Relaxed structures: I4/mmm In(101) on Pm-3m LaMg(111)

3 cells of In(101) on 1 of LaMg(111), with [13-1] along [10-1]; the film is strained by −2.1% and −2.8% in the plane and +4.1% along its normal. The learned potential PET-MAD placed the film on the substrate, for up to three pairs of terminations. DFT then relaxed up to 6 Å on each side of the interface, with the rest of the substrate held and the rest of the film rigid, and the same atoms of each slab alone.

The interface (In15La6Mg6), relaxed in r2SCAN+rVV10:
27
Lattice="5.6052 0 0 -2.8026 4.8542 0 0 0 40.32" pbc="T T F"
Mg 0.003 3.224 7.295
La 2.803 1.605 8.215
Mg 2.802 4.842 9.105
La -0.004 3.231 10.442
Mg 2.803 1.615 11.577
La 0 0 12.679
Mg 0 3.236 13.823
La 2.796 1.622 14.941
Mg 5.58 0.008 16.205
La -0.019 3.243 17.156
Mg 2.803 1.626 18.273
La 2.755 4.842 19.788
In -0.087 3.196 20.506
In 2.729 1.553 21.293
In -1.585 3.981 23.015
In -0.364 1.393 23.109
In 2.507 1.689 24.526
In 0.803 3.93 25.012
In 2.446 1.472 27.604
In -0.357 3.091 27.604
In 2.446 4.709 27.604
In 4.327 1.447 30.369
In 1.524 3.065 30.369
In -1.278 4.683 30.369
In 0.602 1.44 33.144
In 3.405 3.058 33.144
In 0.602 4.676 33.144

The strained slab of I4/mmm In(101) alone (In15), relaxed in r2SCAN+rVV10:
15
Lattice="5.6052 0 0 -2.8026 4.8542 0 0 0 25.6" pbc="T T F"
In 4.225 1.264 7.158
In 1.422 2.882 7.159
In -1.379 4.501 7.155
In 0.468 1.237 9.976
In 3.27 2.856 9.975
In 0.467 4.474 9.977
In 2.35 1.282 12.792
In -0.452 2.9 12.792
In 2.35 4.519 12.792
In 4.231 1.257 15.557
In 1.429 2.875 15.557
In -1.374 4.493 15.557
In 0.507 1.25 18.332
In 3.309 2.868 18.332
In 0.507 4.486 18.332

The interface (In15La6Mg6), relaxed in r2SCAN+rVV10:
27
Lattice="5.6052 0 0 -2.8026 4.8542 0 0 0 40.32" pbc="T T F"
La 2.801 4.837 7.331
Mg -0.002 3.224 8.44
La 2.801 1.611 9.433
Mg 2.802 4.85 10.587
La -0.002 3.235 11.803
Mg 2.803 1.618 12.899
La 0 0 14.043
Mg -0.001 3.243 15.332
La 2.787 1.621 16.308
Mg 2.752 4.841 17.341
La -0.036 3.263 18.901
Mg 2.776 1.627 19.953
In 0.089 0.115 20.203
In -1.557 2.926 22.217
In 0.933 4.526 22.259
In 2.843 1.407 24.722
In 2.9 4.636 24.701
In 0.124 2.949 24.839
In 0.146 0.039 27.769
In 2.949 1.657 27.769
In 0.146 3.276 27.769
In 2.027 0.014 30.533
In -0.776 1.632 30.533
In 2.027 3.25 30.533
In 3.908 0.007 33.308
In 1.105 1.625 33.308
In -1.697 3.243 33.308
